Relaxed surfaces of Ag8BrCl (Amm2)

Miller indices refer to the conventional cell with roughly a = 4.1 Å, b = 4.1 Å, c = 24.7 Å. A slab's termination, or an adsorbate's site, needn't be the most stable one. Unless it was free, the lattice is the bulk crystal's, which may come from another functional.

A (001) slab (Ag8BrCl), relaxed in r2SCAN with the first 4 atoms held:
10
Lattice="4.127 0 0 0 4.0542 0 0 0 24.2489" pbc="T T F"
Ag 0 0 11.152
Ag 2.063 2.027 11.171
Ag 2.063 0 13.248
Ag 0 2.027 13.232
Br 0 0 7.192
Ag 2.063 0 9.099
Ag 0 2.027 9.122
Ag 0 0 15.304
Ag 2.063 2.027 15.281
Cl 2.063 0 17.045
